Relaxed structures from a DFT study of Ti(NH2)Br4 adsorbed on N/Ti-terminated TiN(100)

They can include metastable forms and reference structures, such as a clean host or a free molecule. Learned potentials proposed many of the starting structures, and made any amorphous part.

A slab (Br4H2N49Ti49), relaxed in rev-vdW-DF2 with the first 48 atoms held:
104
Lattice="10.7848 0 0 -4.148 9.9552 0 0 0 25" pbc="T T F"
N 0.01 0 6
Ti 2.084 0.415 6
N 4.158 0.83 6
Ti 6.232 1.244 6
N 8.306 1.659 6
Ti -0.405 2.074 6
N 1.669 2.489 6
Ti 3.743 2.904 6
N 5.817 3.318 6
Ti 7.891 3.733 6
N -0.82 4.148 6
Ti 1.254 4.563 6
N 3.328 4.978 6
Ti 5.402 5.392 6
N 7.476 5.807 6
Ti -1.234 6.222 6
N 0.84 6.637 6
Ti 2.914 7.052 6
N 4.988 7.466 6
Ti 7.062 7.881 6
N -1.649 8.296 6
Ti 0.425 8.711 6
N 2.499 9.126 6
Ti 4.573 9.54 6
Ti 0.01 0 8.115
N 2.084 0.415 8.115
Ti 4.158 0.83 8.115
N 6.232 1.244 8.115
Ti 8.306 1.659 8.115
N -0.405 2.074 8.115
Ti 1.669 2.489 8.115
N 3.743 2.904 8.115
Ti 5.817 3.318 8.115
N 7.891 3.733 8.115
Ti -0.82 4.148 8.115
N 1.254 4.563 8.115
Ti 3.328 4.978 8.115
N 5.402 5.392 8.115
Ti 7.476 5.807 8.115
N -1.234 6.222 8.115
Ti 0.84 6.637 8.115
N 2.914 7.052 8.115
Ti 4.988 7.466 8.115
N 7.062 7.881 8.115
Ti -1.649 8.296 8.115
N 0.425 8.711 8.115
Ti 2.499 9.126 8.115
N 4.573 9.54 8.115
N 0.007 0.001 10.24
Ti 2.11 0.422 10.218
Ti -0.434 2.066 10.22
N 1.67 2.488 10.243
Ti 3.779 2.879 10.221
Ti 7.875 3.697 10.226
N -0.823 4.147 10.241
Ti 1.262 4.556 10.211
N 3.329 4.975 10.239
Ti 5.405 5.369 10.214
N 7.478 5.802 10.242
Ti -1.235 6.223 10.218
N 0.838 6.64 10.241
Ti 2.911 7.075 10.214
N 4.987 7.471 10.24
Ti 7.055 7.886 10.212
N -1.646 8.296 10.242
Ti 0.444 8.739 10.223
Ti 4.536 9.573 10.223
N 4.17 0.831 10.269
N 8.295 1.658 10.259
N 5.821 3.307 10.265
N 2.495 9.137 10.265
Ti 6.232 1.245 10.41
Ti 1.664 2.497 12.229
Ti -0.811 4.16 12.226
Ti 3.317 4.98 12.223
Ti 7.485 5.819 12.231
Ti 0.83 6.626 12.229
Ti 4.997 7.464 12.223
Ti -1.654 8.283 12.233
Ti -4.128 9.947 12.221
N 2.05 0.406 12.317
N -0.379 2.08 12.345
N 3.722 2.918 12.329
N 7.912 3.755 12.34
N 5.394 5.428 12.305
N 2.918 7.016 12.305
N 0.409 8.684 12.332
N 4.596 9.531 12.336
Ti 4.109 0.818 12.388
Ti 8.34 1.667 12.427
Ti 5.806 3.365 12.379
N 1.255 4.562 12.374
N -1.234 6.221 12.379
N 7.061 7.881 12.375
Ti 2.503 9.079 12.379
N 6.221 1.242 12.556
N 8.34 1.665 14.535
Ti 6.306 1.259 14.707
Br 5.79 3.764 14.943
Br 2.644 8.703 14.943
Br 3.75 0.748 14.981
H 8.877 0.933 15.012
H 8.558 2.542 15.019
Br 6.567 1.311 17.194

A slab (Br4H2N49Ti49), relaxed in rev-vdW-DF2 with the first 48 atoms held:
104
Lattice="10.7848 0 0 -4.148 9.9552 0 0 0 25" pbc="T T F"
N 0.01 0 6
Ti 2.084 0.415 6
N 4.158 0.83 6
Ti 6.232 1.244 6
N 8.306 1.659 6
Ti -0.405 2.074 6
N 1.669 2.489 6
Ti 3.743 2.904 6
N 5.817 3.318 6
Ti 7.891 3.733 6
N -0.82 4.148 6
Ti 1.254 4.563 6
N 3.328 4.978 6
Ti 5.402 5.392 6
N 7.476 5.807 6
Ti -1.234 6.222 6
N 0.84 6.637 6
Ti 2.914 7.052 6
N 4.988 7.466 6
Ti 7.062 7.881 6
N -1.649 8.296 6
Ti 0.425 8.711 6
N 2.499 9.126 6
Ti 4.573 9.54 6
Ti 0.01 0 8.115
N 2.084 0.415 8.115
Ti 4.158 0.83 8.115
N 6.232 1.244 8.115
Ti 8.306 1.659 8.115
N -0.405 2.074 8.115
Ti 1.669 2.489 8.115
N 3.743 2.904 8.115
Ti 5.817 3.318 8.115
N 7.891 3.733 8.115
Ti -0.82 4.148 8.115
N 1.254 4.563 8.115
Ti 3.328 4.978 8.115
N 5.402 5.392 8.115
Ti 7.476 5.807 8.115
N -1.234 6.222 8.115
Ti 0.84 6.637 8.115
N 2.914 7.052 8.115
Ti 4.988 7.466 8.115
N 7.062 7.881 8.115
Ti -1.649 8.296 8.115
N 0.425 8.711 8.115
Ti 2.499 9.126 8.115
N 4.573 9.54 8.115
Ti 2.086 0.392 10.219
N 4.159 0.826 10.243
Ti 6.232 1.244 10.22
N 8.305 1.663 10.243
Ti -0.407 2.097 10.219
N 1.667 2.491 10.242
Ti 3.735 2.907 10.214
N 5.82 3.318 10.241
Ti 7.911 3.759 10.224
Ti 1.219 4.584 10.221
N 3.325 4.977 10.239
Ti 5.425 5.398 10.213
Ti 2.891 7.046 10.213
N 4.99 7.467 10.239
Ti 7.098 7.86 10.221
Ti 0.405 8.685 10.224
N 2.496 9.126 10.241
Ti 4.581 9.537 10.214
N -4.136 9.953 10.242
N -0.823 4.159 10.272
N 7.487 5.808 10.262
N 0.829 6.636 10.262
N -1.646 8.285 10.272
Ti -1.234 6.222 10.392
Ti 0.004 0 12.227
Ti 4.164 0.838 12.233
Ti 8.3 1.651 12.233
Ti 1.676 2.489 12.227
Ti 5.811 3.307 12.232
Ti 3.334 4.97 12.224
Ti 4.982 7.474 12.224
Ti 2.505 9.137 12.232
N 2.079 0.445 12.318
N -0.399 2.044 12.318
N 7.876 3.71 12.332
N 1.272 4.55 12.328
N 5.369 5.385 12.306
N 2.947 7.059 12.305
N 7.043 7.894 12.328
N 0.44 8.734 12.332
N 6.232 1.244 12.38
N 3.742 2.904 12.376
Ti -0.817 4.128 12.389
Ti 7.427 5.797 12.359
Ti 0.889 6.647 12.359
Ti -1.652 8.316 12.389
N 4.574 9.54 12.376
N -1.234 6.222 12.571
Br 7.005 5.714 14.937
Ti -1.234 6.222 14.896
Br 1.311 6.73 14.937
Br -0.732 3.711 15.008
Br -1.737 8.733 15.008
N -1.234 6.222 16.805
H -1.037 5.41 17.39
H -1.43 7.035 17.39
